Relaxed structures from a DFT study of these cases:
- a 2-atom In cluster on Ta(110)
- a single In adatom on Ta(110)
- a 3-atom In cluster on Ta(110)
- a 4-atom In cluster on Ta(110)
- a 5-atom In cluster on Ta(110)
- a 6-atom In cluster on Ta(110)

They can include metastable forms and reference structures, such as a clean host or a free molecule. Learned potentials proposed many of the starting structures, and made any amorphous part.

A slab (In4Ta96), relaxed in r2SCAN+rVV10 with the first 48 atoms held:
100
Lattice="11.4114 -8.0691 0 7.6076 10.7588 0 0 0 25.5" pbc="T T F"
Ta 7.608 -5.379 2
Ta 10.46 -5.379 2
Ta 3.804 -2.69 2
Ta 6.657 -2.69 2
Ta 9.51 -2.69 2
Ta 12.362 -2.69 2
Ta 0 0 2
Ta 2.853 0 2
Ta 5.706 0 2
Ta 8.559 0 2
Ta 11.411 0 2
Ta 14.264 0 2
Ta 1.902 2.69 2
Ta 4.755 2.69 2
Ta 7.608 2.69 2
Ta 10.46 2.69 2
Ta 13.313 2.69 2
Ta 16.166 2.69 2
Ta 3.804 5.379 2
Ta 6.657 5.379 2
Ta 9.51 5.379 2
Ta 12.362 5.379 2
Ta 5.706 8.069 2
Ta 8.559 8.069 2
Ta 9.51 -6.724 4.329
Ta 5.706 -4.035 4.329
Ta 8.559 -4.035 4.329
Ta 11.411 -4.035 4.329
Ta 1.902 -1.345 4.329
Ta 4.755 -1.345 4.329
Ta 7.608 -1.345 4.329
Ta 10.46 -1.345 4.329
Ta 13.313 -1.345 4.329
Ta 0.951 1.345 4.329
Ta 3.804 1.345 4.329
Ta 6.657 1.345 4.329
Ta 9.51 1.345 4.329
Ta 12.362 1.345 4.329
Ta 15.215 1.345 4.329
Ta 2.853 4.035 4.329
Ta 5.706 4.035 4.329
Ta 8.559 4.035 4.329
Ta 11.411 4.035 4.329
Ta 14.264 4.035 4.329
Ta 4.755 6.724 4.329
Ta 7.608 6.724 4.329
Ta 10.46 6.724 4.329
Ta 6.657 9.414 4.329
Ta 7.61 -5.378 6.632
Ta 10.459 -5.378 6.644
Ta 6.658 -2.699 6.648
Ta 2.839 0.001 6.649
Ta 5.68 -0.014 6.638
Ta 8.552 -0.023 6.639
Ta 7.614 2.714 6.638
Ta 10.486 2.703 6.639
Ta 13.328 2.688 6.649
Ta 16.167 2.693 6.641
Ta 9.509 5.389 6.648
Ta 12.373 5.387 6.631
Ta 5.707 8.068 6.644
Ta 8.556 8.068 6.632
Ta 11.401 8.062 6.631
Ta 7.607 10.756 6.641
Ta 13.308 -5.377 6.652
Ta 9.517 -2.702 6.657
Ta 12.365 -2.692 6.654
Ta 15.212 -2.687 6.654
Ta 11.432 -0.008 6.659
Ta 14.27 -0.002 6.653
Ta 4.734 2.699 6.66
Ta 6.649 5.392 6.658
Ta 9.565 1.304 8.779
Ta 6.599 1.387 8.777
Ta 12.332 -6.726 8.886
Ta 8.578 -4.064 8.897
Ta 5.72 -4.035 8.884
Ta 11.421 -4.047 8.889
Ta 14.246 -4.032 8.896
Ta 4.706 -1.367 8.906
Ta 7.604 -1.389 8.936
Ta 10.489 -1.381 8.936
Ta 13.331 -1.347 8.896
Ta 16.156 -1.332 8.889
Ta 3.769 1.336 8.922
Ta 15.246 1.347 8.886
Ta 12.396 1.354 8.922
Ta 17.099 4.03 8.881
Ta 5.677 4.072 8.936
Ta 8.563 4.078 8.935
Ta 11.461 4.057 8.905
Ta 14.277 4.051 8.89
Ta 10.447 6.725 8.885
Ta 7.589 6.753 8.898
Ta 6.676 9.418 8.88
Ta 9.497 9.397 8.89
In 5.839 -0.024 11.2
In 10.332 2.713 11.2
In 8.823 -0.06 11.298
In 7.347 2.746 11.295

A slab (In4Ta96), relaxed in r2SCAN+rVV10 with the first 48 atoms held:
100
Lattice="11.4114 -8.0691 0 7.6076 10.7588 0 0 0 25.5" pbc="T T F"
Ta 7.608 -5.379 2
Ta 10.46 -5.379 2
Ta 3.804 -2.69 2
Ta 6.657 -2.69 2
Ta 9.51 -2.69 2
Ta 12.362 -2.69 2
Ta 0 0 2
Ta 2.853 0 2
Ta 5.706 0 2
Ta 8.559 0 2
Ta 11.411 0 2
Ta 14.264 0 2
Ta 1.902 2.69 2
Ta 4.755 2.69 2
Ta 7.608 2.69 2
Ta 10.46 2.69 2
Ta 13.313 2.69 2
Ta 16.166 2.69 2
Ta 3.804 5.379 2
Ta 6.657 5.379 2
Ta 9.51 5.379 2
Ta 12.362 5.379 2
Ta 5.706 8.069 2
Ta 8.559 8.069 2
Ta 9.51 -6.724 4.329
Ta 5.706 -4.035 4.329
Ta 8.559 -4.035 4.329
Ta 11.411 -4.035 4.329
Ta 1.902 -1.345 4.329
Ta 4.755 -1.345 4.329
Ta 7.608 -1.345 4.329
Ta 10.46 -1.345 4.329
Ta 13.313 -1.345 4.329
Ta 0.951 1.345 4.329
Ta 3.804 1.345 4.329
Ta 6.657 1.345 4.329
Ta 9.51 1.345 4.329
Ta 12.362 1.345 4.329
Ta 15.215 1.345 4.329
Ta 2.853 4.035 4.329
Ta 5.706 4.035 4.329
Ta 8.559 4.035 4.329
Ta 11.411 4.035 4.329
Ta 14.264 4.035 4.329
Ta 4.755 6.724 4.329
Ta 7.608 6.724 4.329
Ta 10.46 6.724 4.329
Ta 6.657 9.414 4.329
Ta 10.465 -5.39 6.648
Ta 3.81 -2.692 6.64
Ta 12.377 -2.7 6.638
Ta 2.854 -0.004 6.645
Ta 5.69 -0.007 6.635
Ta 14.275 -0.001 6.648
Ta 7.609 2.707 6.635
Ta 13.322 2.705 6.609
Ta 16.171 2.687 6.634
Ta 6.66 5.38 6.645
Ta 9.514 5.375 6.639
Ta 12.358 5.383 6.635
Ta 15.203 5.366 6.609
Ta 5.71 8.069 6.642
Ta 8.564 8.065 6.634
Ta 7.609 10.754 6.642
Ta 13.312 -5.379 6.651
Ta 6.656 -2.681 6.651
Ta 9.519 -2.694 6.665
Ta 15.214 -2.688 6.651
Ta 8.545 0.01 6.685
Ta 11.418 -0.008 6.665
Ta 4.748 2.695 6.655
Ta 10.451 2.688 6.651
Ta 6.583 1.398 8.838
Ta 8.521 -4.098 8.852
Ta 5.7 -4.018 8.892
Ta 11.426 -4.047 8.892
Ta 10.477 -1.357 8.945
Ta 13.33 -1.354 8.892
Ta 4.765 -1.321 8.897
Ta 0.96 1.317 8.884
Ta 3.759 1.347 8.901
Ta 15.232 1.339 8.904
Ta 12.409 1.401 8.853
Ta 18.039 1.366 8.88
Ta 2.874 4.02 8.904
Ta 8.539 4.017 8.896
Ta 11.393 4.035 8.893
Ta 14.258 4.039 8.861
Ta 17.128 4.02 8.904
Ta 5.689 4.077 8.901
Ta 4.784 6.725 8.884
Ta 7.645 6.722 8.868
Ta 10.487 6.705 8.879
Ta 9.525 9.379 8.867
Ta 7.634 -1.371 8.953
Ta 9.542 1.328 8.954
In 9.575 -3.059 11.257
In 11.779 0.061 11.258
In 7.694 0.602 11.304
In 9.608 -0.744 12.877

A slab (In4Ta96), relaxed in RPBE with the first 48 atoms held:
100
Lattice="11.5673 -8.1793 0 7.7115 10.9058 0 0 0 25.8483" pbc="T T F"
Ta 7.712 -5.453 2.027
Ta 10.603 -5.452 2.027
Ta 3.856 -2.727 2.027
Ta 6.748 -2.727 2.027
Ta 9.64 -2.727 2.027
Ta 12.531 -2.727 2.027
Ta 0 0 2.027
Ta 2.892 0 2.027
Ta 5.784 0 2.027
Ta 8.676 0 2.027
Ta 11.567 0 2.027
Ta 14.459 0 2.027
Ta 1.928 2.727 2.027
Ta 4.82 2.727 2.027
Ta 7.712 2.727 2.027
Ta 10.603 2.727 2.027
Ta 13.495 2.727 2.027
Ta 16.387 2.727 2.027
Ta 3.856 5.452 2.027
Ta 6.748 5.452 2.027
Ta 9.64 5.452 2.027
Ta 12.531 5.452 2.027
Ta 5.784 8.179 2.027
Ta 8.676 8.179 2.027
Ta 9.64 -6.816 4.388
Ta 5.784 -4.09 4.388
Ta 8.676 -4.09 4.388
Ta 11.567 -4.09 4.388
Ta 1.928 -1.363 4.388
Ta 4.82 -1.363 4.388
Ta 7.712 -1.363 4.388
Ta 10.603 -1.363 4.388
Ta 13.495 -1.363 4.388
Ta 0.964 1.363 4.388
Ta 3.856 1.363 4.388
Ta 6.748 1.363 4.388
Ta 9.64 1.363 4.388
Ta 12.531 1.363 4.388
Ta 15.423 1.363 4.388
Ta 2.892 4.09 4.388
Ta 5.784 4.09 4.388
Ta 8.676 4.09 4.388
Ta 11.567 4.09 4.388
Ta 14.459 4.09 4.388
Ta 4.82 6.816 4.388
Ta 7.712 6.816 4.388
Ta 10.603 6.816 4.388
Ta 6.748 9.542 4.388
Ta 10.609 -5.464 6.731
Ta 3.852 -2.723 6.724
Ta 6.735 -2.725 6.731
Ta 9.623 -2.749 6.73
Ta 0.005 -0.003 6.724
Ta 11.583 0.022 6.73
Ta 14.472 -0.002 6.731
Ta 10.598 2.738 6.731
Ta 13.506 2.741 6.714
Ta 16.396 2.72 6.715
Ta 15.413 5.438 6.714
Ta 9.635 5.456 6.725
Ta 12.523 5.459 6.715
Ta 5.788 8.176 6.724
Ta 8.676 8.179 6.725
Ta 12.534 -2.728 6.779
Ta 2.9 0.012 6.751
Ta 5.781 0.007 6.757
Ta 8.673 0.002 6.778
Ta 1.935 2.726 6.757
Ta 4.82 2.727 6.751
Ta 7.705 2.727 6.757
Ta 3.858 5.446 6.757
Ta 6.74 5.441 6.751
Ta 10.602 -1.364 8.889
Ta 11.512 -4.167 9.05
Ta 8.636 -4.145 8.992
Ta 4.779 -1.362 8.998
Ta 7.657 -1.441 9.049
Ta 0.979 1.325 8.997
Ta 3.875 1.39 9.016
Ta 9.694 1.44 9.049
Ta 12.57 1.418 8.992
Ta 15.44 1.367 8.986
Ta 5.765 4.062 9.016
Ta 8.661 4.128 8.998
Ta 11.565 4.106 8.986
Ta 14.459 4.09 8.978
Ta 17.353 4.073 8.986
Ta 4.861 6.815 8.997
Ta 7.721 6.829 8.991
Ta 10.601 6.818 8.984
Ta 13.479 6.813 8.986
Ta 6.75 9.541 8.984
Ta 9.631 9.53 8.991
Ta 14.412 -4.056 9.055
Ta 13.55 -1.286 9.05
Ta 6.796 1.329 9.055
In 12.748 -2.882 11.497
In 9.589 -2.793 11.454
In 11.61 0.063 11.452
In 8.453 0.156 11.493

A slab (In4Ta96), relaxed in PBEsol with the first 48 atoms held:
100
Lattice="11.3674 -8.038 0 7.5783 10.7173 0 0 0 25.4016" pbc="T T F"
Ta 7.579 -5.358 1.992
Ta 10.42 -5.358 1.992
Ta 3.789 -2.68 1.992
Ta 6.631 -2.68 1.992
Ta 9.473 -2.68 1.992
Ta 12.314 -2.68 1.992
Ta 0 0 1.992
Ta 2.842 0 1.992
Ta 5.684 0 1.992
Ta 8.526 0 1.992
Ta 11.367 0 1.992
Ta 14.209 0 1.992
Ta 1.895 2.68 1.992
Ta 4.737 2.68 1.992
Ta 7.579 2.68 1.992
Ta 10.42 2.68 1.992
Ta 13.262 2.68 1.992
Ta 16.104 2.68 1.992
Ta 3.789 5.358 1.992
Ta 6.631 5.358 1.992
Ta 9.473 5.358 1.992
Ta 12.314 5.358 1.992
Ta 5.684 8.038 1.992
Ta 8.526 8.038 1.992
Ta 9.473 -6.698 4.312
Ta 5.684 -4.019 4.312
Ta 8.526 -4.019 4.312
Ta 11.367 -4.019 4.312
Ta 1.895 -1.34 4.312
Ta 4.737 -1.34 4.312
Ta 7.579 -1.34 4.312
Ta 10.42 -1.34 4.312
Ta 13.262 -1.34 4.312
Ta 0.947 1.34 4.312
Ta 3.789 1.34 4.312
Ta 6.631 1.34 4.312
Ta 9.473 1.34 4.312
Ta 12.314 1.34 4.312
Ta 15.156 1.34 4.312
Ta 2.842 4.019 4.312
Ta 5.684 4.019 4.312
Ta 8.526 4.019 4.312
Ta 11.367 4.019 4.312
Ta 14.209 4.019 4.312
Ta 4.737 6.698 4.312
Ta 7.579 6.698 4.312
Ta 10.42 6.698 4.312
Ta 6.631 9.378 4.312
Ta 10.427 -5.37 6.611
Ta 3.785 -2.675 6.606
Ta 6.619 -2.676 6.611
Ta 9.455 -2.704 6.607
Ta 0.006 -0.003 6.606
Ta 2.851 0.012 6.632
Ta 5.681 0.009 6.64
Ta 11.385 0.024 6.607
Ta 14.222 -0.003 6.61
Ta 1.905 2.679 6.64
Ta 4.737 2.679 6.638
Ta 7.568 2.68 6.64
Ta 10.413 2.69 6.611
Ta 13.272 2.694 6.593
Ta 16.113 2.673 6.594
Ta 3.792 5.349 6.64
Ta 6.622 5.347 6.633
Ta 15.146 5.344 6.593
Ta 9.467 5.362 6.606
Ta 12.305 5.365 6.594
Ta 5.689 8.034 6.606
Ta 8.526 8.038 6.607
Ta 12.322 -2.684 6.661
Ta 8.519 0.005 6.661
Ta 10.42 -1.339 8.712
Ta 8.48 -4.083 8.841
Ta 4.694 -1.336 8.847
Ta 0.965 1.301 8.847
Ta 15.176 1.347 8.831
Ta 12.36 1.403 8.84
Ta 11.368 4.04 8.831
Ta 14.209 4.019 8.829
Ta 17.051 3.998 8.831
Ta 8.508 4.057 8.847
Ta 4.779 6.695 8.847
Ta 7.585 6.708 8.842
Ta 10.415 6.702 8.832
Ta 13.242 6.691 8.831
Ta 6.637 9.374 8.832
Ta 9.466 9.368 8.842
Ta 11.305 -4.104 8.901
Ta 14.164 -3.987 8.912
Ta 7.519 -1.427 8.9
Ta 13.321 -1.252 8.901
Ta 6.676 1.308 8.911
Ta 3.806 1.363 8.873
Ta 9.535 1.424 8.9
Ta 5.667 3.996 8.873
In 12.47 -2.79 11.232
In 9.454 -2.705 11.191
In 11.388 0.029 11.195
In 8.369 0.11 11.232

A slab (In4Ta96), relaxed in RPBE with the first 48 atoms held:
100
Lattice="11.5673 -8.1793 0 7.7115 10.9058 0 0 0 25.8483" pbc="T T F"
Ta 7.712 -5.453 2.027
Ta 10.603 -5.452 2.027
Ta 3.856 -2.727 2.027
Ta 6.748 -2.727 2.027
Ta 9.64 -2.727 2.027
Ta 12.531 -2.727 2.027
Ta 0 0 2.027
Ta 2.892 0 2.027
Ta 5.784 0 2.027
Ta 8.676 0 2.027
Ta 11.567 0 2.027
Ta 14.459 0 2.027
Ta 1.928 2.727 2.027
Ta 4.82 2.727 2.027
Ta 7.712 2.727 2.027
Ta 10.603 2.727 2.027
Ta 13.495 2.727 2.027
Ta 16.387 2.727 2.027
Ta 3.856 5.452 2.027
Ta 6.748 5.452 2.027
Ta 9.64 5.452 2.027
Ta 12.531 5.452 2.027
Ta 5.784 8.179 2.027
Ta 8.676 8.179 2.027
Ta 9.64 -6.816 4.388
Ta 5.784 -4.09 4.388
Ta 8.676 -4.09 4.388
Ta 11.567 -4.09 4.388
Ta 1.928 -1.363 4.388
Ta 4.82 -1.363 4.388
Ta 7.712 -1.363 4.388
Ta 10.603 -1.363 4.388
Ta 13.495 -1.363 4.388
Ta 0.964 1.363 4.388
Ta 3.856 1.363 4.388
Ta 6.748 1.363 4.388
Ta 9.64 1.363 4.388
Ta 12.531 1.363 4.388
Ta 15.423 1.363 4.388
Ta 2.892 4.09 4.388
Ta 5.784 4.09 4.388
Ta 8.676 4.09 4.388
Ta 11.567 4.09 4.388
Ta 14.459 4.09 4.388
Ta 4.82 6.816 4.388
Ta 7.712 6.816 4.388
Ta 10.603 6.816 4.388
Ta 6.748 9.542 4.388
Ta 10.608 -5.459 6.738
Ta 13.493 -5.451 6.743
Ta 3.861 -2.728 6.73
Ta 6.744 -2.72 6.738
Ta 12.541 -2.734 6.741
Ta 15.421 -2.725 6.743
Ta 2.893 -0.003 6.737
Ta 5.773 -0.001 6.736
Ta 14.466 -0.002 6.738
Ta 4.815 2.729 6.745
Ta 7.709 2.737 6.737
Ta 10.596 2.728 6.738
Ta 13.503 2.738 6.705
Ta 16.391 2.724 6.723
Ta 9.643 5.448 6.731
Ta 15.415 5.442 6.705
Ta 6.75 5.452 6.737
Ta 12.529 5.455 6.724
Ta 5.786 8.18 6.733
Ta 8.68 8.176 6.726
Ta 7.712 10.903 6.733
Ta 9.648 -2.728 6.76
Ta 8.662 0.009 6.772
Ta 11.573 -0.008 6.76
Ta 5.78 -4.085 8.998
Ta 8.656 -4.144 8.979
Ta 11.568 -4.095 9.014
Ta 7.712 -1.394 9.048
Ta 13.502 -1.363 9.013
Ta 4.816 -1.34 9
Ta 0.967 1.34 8.988
Ta 3.823 1.368 9.004
Ta 6.702 1.393 8.991
Ta 9.667 1.374 9.045
Ta 12.576 1.403 8.978
Ta 15.438 1.358 9.004
Ta 18.293 1.379 8.989
Ta 2.907 4.079 9.007
Ta 5.769 4.116 9.004
Ta 8.654 4.083 9.005
Ta 11.562 4.093 8.997
Ta 14.458 4.09 8.971
Ta 17.359 4.077 9.004
Ta 4.844 6.82 8.989
Ta 7.743 6.816 8.979
Ta 10.624 6.803 8.987
Ta 9.649 9.513 8.98
Ta 10.606 -1.364 9.073
In 9.667 -3.014 11.467
In 11.853 0.058 11.463
In 8.022 0.486 11.486
In 9.837 -0.818 13.448

A slab (In4Ta96), relaxed in PBEsol with the first 48 atoms held:
100
Lattice="11.3674 -8.038 0 7.5783 10.7173 0 0 0 25.4016" pbc="T T F"
Ta 7.579 -5.358 1.992
Ta 10.42 -5.358 1.992
Ta 3.789 -2.68 1.992
Ta 6.631 -2.68 1.992
Ta 9.473 -2.68 1.992
Ta 12.314 -2.68 1.992
Ta 0 0 1.992
Ta 2.842 0 1.992
Ta 5.684 0 1.992
Ta 8.526 0 1.992
Ta 11.367 0 1.992
Ta 14.209 0 1.992
Ta 1.895 2.68 1.992
Ta 4.737 2.68 1.992
Ta 7.579 2.68 1.992
Ta 10.42 2.68 1.992
Ta 13.262 2.68 1.992
Ta 16.104 2.68 1.992
Ta 3.789 5.358 1.992
Ta 6.631 5.358 1.992
Ta 9.473 5.358 1.992
Ta 12.314 5.358 1.992
Ta 5.684 8.038 1.992
Ta 8.526 8.038 1.992
Ta 9.473 -6.698 4.312
Ta 5.684 -4.019 4.312
Ta 8.526 -4.019 4.312
Ta 11.367 -4.019 4.312
Ta 1.895 -1.34 4.312
Ta 4.737 -1.34 4.312
Ta 7.579 -1.34 4.312
Ta 10.42 -1.34 4.312
Ta 13.262 -1.34 4.312
Ta 0.947 1.34 4.312
Ta 3.789 1.34 4.312
Ta 6.631 1.34 4.312
Ta 9.473 1.34 4.312
Ta 12.314 1.34 4.312
Ta 15.156 1.34 4.312
Ta 2.842 4.019 4.312
Ta 5.684 4.019 4.312
Ta 8.526 4.019 4.312
Ta 11.367 4.019 4.312
Ta 14.209 4.019 4.312
Ta 4.737 6.698 4.312
Ta 7.579 6.698 4.312
Ta 10.42 6.698 4.312
Ta 6.631 9.378 4.312
Ta 10.428 -5.364 6.621
Ta 13.261 -5.356 6.624
Ta 3.794 -2.68 6.611
Ta 6.627 -2.67 6.615
Ta 9.481 -2.683 6.64
Ta 12.326 -2.687 6.621
Ta 15.153 -2.679 6.624
Ta 0.001 -0.002 6.614
Ta 2.845 -0.001 6.618
Ta 5.673 0.001 6.619
Ta 11.373 -0.007 6.64
Ta 14.217 -0.006 6.62
Ta 4.731 2.683 6.625
Ta 7.574 2.689 6.619
Ta 10.41 2.68 6.615
Ta 13.268 2.691 6.582
Ta 16.108 2.677 6.603
Ta 15.147 5.349 6.582
Ta 6.633 5.357 6.618
Ta 9.475 5.354 6.612
Ta 12.311 5.362 6.602
Ta 5.686 8.038 6.614
Ta 8.53 8.035 6.609
Ta 8.512 0.009 6.659
Ta 8.491 -4.086 8.826
Ta 5.678 -4.015 8.844
Ta 0.955 1.318 8.84
Ta 15.172 1.332 8.85
Ta 6.579 1.377 8.841
Ta 12.366 1.395 8.826
Ta 17.977 1.355 8.839
Ta 11.362 4.024 8.844
Ta 14.204 4.022 8.819
Ta 17.064 4.007 8.85
Ta 4.76 6.699 8.84
Ta 7.608 6.698 8.832
Ta 10.438 6.686 8.834
Ta 9.484 9.35 8.832
Ta 11.378 -4.026 8.865
Ta 7.578 -1.39 8.903
Ta 4.735 -1.315 8.853
Ta 10.415 -1.336 8.91
Ta 13.272 -1.347 8.864
Ta 3.758 1.347 8.855
Ta 9.52 1.356 8.903
Ta 2.857 4.009 8.861
Ta 5.667 4.046 8.855
Ta 8.502 4.012 8.853
In 9.526 -2.97 11.212
In 11.66 0.048 11.212
In 7.889 0.447 11.236
In 9.67 -0.809 13.048

A slab (In5Ta96), relaxed in r2SCAN+rVV10 with the first 48 atoms held:
101
Lattice="11.4114 -8.0691 0 7.6076 10.7588 0 0 0 25.5" pbc="T T F"
Ta 7.608 -5.379 2
Ta 10.46 -5.379 2
Ta 3.804 -2.69 2
Ta 6.657 -2.69 2
Ta 9.51 -2.69 2
Ta 12.362 -2.69 2
Ta 0 0 2
Ta 2.853 0 2
Ta 5.706 0 2
Ta 8.559 0 2
Ta 11.411 0 2
Ta 14.264 0 2
Ta 1.902 2.69 2
Ta 4.755 2.69 2
Ta 7.608 2.69 2
Ta 10.46 2.69 2
Ta 13.313 2.69 2
Ta 16.166 2.69 2
Ta 3.804 5.379 2
Ta 6.657 5.379 2
Ta 9.51 5.379 2
Ta 12.362 5.379 2
Ta 5.706 8.069 2
Ta 8.559 8.069 2
Ta 9.51 -6.724 4.329
Ta 5.706 -4.035 4.329
Ta 8.559 -4.035 4.329
Ta 11.411 -4.035 4.329
Ta 1.902 -1.345 4.329
Ta 4.755 -1.345 4.329
Ta 7.608 -1.345 4.329
Ta 10.46 -1.345 4.329
Ta 13.313 -1.345 4.329
Ta 0.951 1.345 4.329
Ta 3.804 1.345 4.329
Ta 6.657 1.345 4.329
Ta 9.51 1.345 4.329
Ta 12.362 1.345 4.329
Ta 15.215 1.345 4.329
Ta 2.853 4.035 4.329
Ta 5.706 4.035 4.329
Ta 8.559 4.035 4.329
Ta 11.411 4.035 4.329
Ta 14.264 4.035 4.329
Ta 4.755 6.724 4.329
Ta 7.608 6.724 4.329
Ta 10.46 6.724 4.329
Ta 6.657 9.414 4.329
Ta 13.311 -5.372 6.632
Ta 3.816 -2.664 6.64
Ta 6.68 -2.679 6.632
Ta 9.523 -2.695 6.647
Ta 12.362 -2.687 6.639
Ta 15.208 -2.687 6.63
Ta 2.848 0.019 6.648
Ta 5.711 0.014 6.633
Ta 8.571 0.002 6.624
Ta 11.416 0.001 6.628
Ta 4.747 2.696 6.628
Ta 7.593 2.673 6.62
Ta 10.463 2.684 6.649
Ta 6.642 5.378 6.637
Ta 12.354 5.353 6.645
Ta 11.406 -8.062 6.666
Ta 7.628 -5.394 6.663
Ta 10.464 -5.387 6.657
Ta 14.267 0.009 6.655
Ta 17.108 0.004 6.666
Ta 13.325 2.682 6.66
Ta 16.171 2.685 6.663
Ta 9.491 5.363 6.651
Ta 8.548 8.074 6.683
Ta 5.769 -4.07 8.789
Ta 10.486 6.762 8.796
Ta 12.353 -6.677 8.892
Ta 8.59 -4.026 8.915
Ta 11.429 -4.036 8.891
Ta 14.271 -4.015 8.874
Ta 13.297 -1.352 8.886
Ta 4.788 -1.278 8.912
Ta 7.653 -1.332 8.906
Ta 10.483 -1.327 8.89
Ta 16.109 -1.347 8.897
Ta 1.923 -1.245 8.938
Ta 6.646 1.325 8.882
Ta 9.515 1.331 8.882
Ta 12.373 1.321 8.886
Ta 3.777 1.391 8.89
Ta 15.225 1.365 8.907
Ta 8.514 3.948 8.882
Ta 5.694 4.025 8.878
Ta 14.252 4.016 8.947
Ta 17.12 4.028 8.906
Ta 7.545 6.629 8.934
Ta 6.676 9.38 8.941
Ta 11.38 4.005 8.966
In 6.473 -2.622 11.229
In 9.439 5.434 11.205
In 12.447 5.447 11.288
In 8.237 8.204 11.293
In 3.552 -2.375 11.384

A slab (In5Ta96), relaxed in r2SCAN+rVV10 with the first 48 atoms held:
101
Lattice="11.4114 -8.0691 0 7.6076 10.7588 0 0 0 25.5" pbc="T T F"
Ta 7.608 -5.379 2
Ta 10.46 -5.379 2
Ta 3.804 -2.69 2
Ta 6.657 -2.69 2
Ta 9.51 -2.69 2
Ta 12.362 -2.69 2
Ta 0 0 2
Ta 2.853 0 2
Ta 5.706 0 2
Ta 8.559 0 2
Ta 11.411 0 2
Ta 14.264 0 2
Ta 1.902 2.69 2
Ta 4.755 2.69 2
Ta 7.608 2.69 2
Ta 10.46 2.69 2
Ta 13.313 2.69 2
Ta 16.166 2.69 2
Ta 3.804 5.379 2
Ta 6.657 5.379 2
Ta 9.51 5.379 2
Ta 12.362 5.379 2
Ta 5.706 8.069 2
Ta 8.559 8.069 2
Ta 9.51 -6.724 4.329
Ta 5.706 -4.035 4.329
Ta 8.559 -4.035 4.329
Ta 11.411 -4.035 4.329
Ta 1.902 -1.345 4.329
Ta 4.755 -1.345 4.329
Ta 7.608 -1.345 4.329
Ta 10.46 -1.345 4.329
Ta 13.313 -1.345 4.329
Ta 0.951 1.345 4.329
Ta 3.804 1.345 4.329
Ta 6.657 1.345 4.329
Ta 9.51 1.345 4.329
Ta 12.362 1.345 4.329
Ta 15.215 1.345 4.329
Ta 2.853 4.035 4.329
Ta 5.706 4.035 4.329
Ta 8.559 4.035 4.329
Ta 11.411 4.035 4.329
Ta 14.264 4.035 4.329
Ta 4.755 6.724 4.329
Ta 7.608 6.724 4.329
Ta 10.46 6.724 4.329
Ta 6.657 9.414 4.329
Ta 7.619 -5.378 6.633
Ta 10.466 -5.387 6.633
Ta 3.801 -2.679 6.633
Ta 6.68 -2.657 6.582
Ta 9.526 -2.702 6.622
Ta 12.371 -2.692 6.632
Ta 2.845 0.002 6.632
Ta 5.689 0.012 6.623
Ta 8.536 -0.032 6.582
Ta 11.414 -0.011 6.633
Ta 1.902 2.69 6.635
Ta 4.75 2.697 6.632
Ta 7.597 2.688 6.633
Ta 14.273 0.006 6.671
Ta 10.457 2.684 6.672
Ta 13.318 2.687 6.695
Ta 16.164 2.68 6.671
Ta 3.813 5.392 6.654
Ta 6.659 5.39 6.671
Ta 9.505 5.383 6.695
Ta 12.366 5.385 6.672
Ta 5.706 8.069 6.656
Ta 8.55 8.064 6.671
Ta 7.599 10.746 6.654
Ta 5.805 -3.894 8.811
Ta 9.411 1.204 8.811
Ta 9.551 -6.732 8.892
Ta 8.601 -4.037 8.891
Ta 11.418 -4.039 8.872
Ta 10.477 -1.384 8.891
Ta 13.334 -1.381 8.892
Ta 1.881 -1.307 8.892
Ta 4.738 -1.307 8.891
Ta 7.608 -1.345 8.87
Ta 12.29 1.249 8.936
Ta 0.953 1.347 8.878
Ta 3.799 1.349 8.872
Ta 6.615 1.348 8.891
Ta 8.492 3.934 8.936
Ta 2.851 4.032 8.878
Ta 5.664 4.042 8.892
Ta 14.331 4.135 8.937
Ta 4.776 6.754 8.895
Ta 10.533 6.821 8.936
Ta 6.636 9.384 8.895
Ta 15.16 1.384 8.967
Ta 11.413 4.034 8.96
Ta 7.663 6.685 8.967
In 10.236 2.377 11.204
In 12.582 5.695 11.204
In 13.345 2.668 11.261
In 9.481 5.4 11.259
In 11.417 4.031 13.275
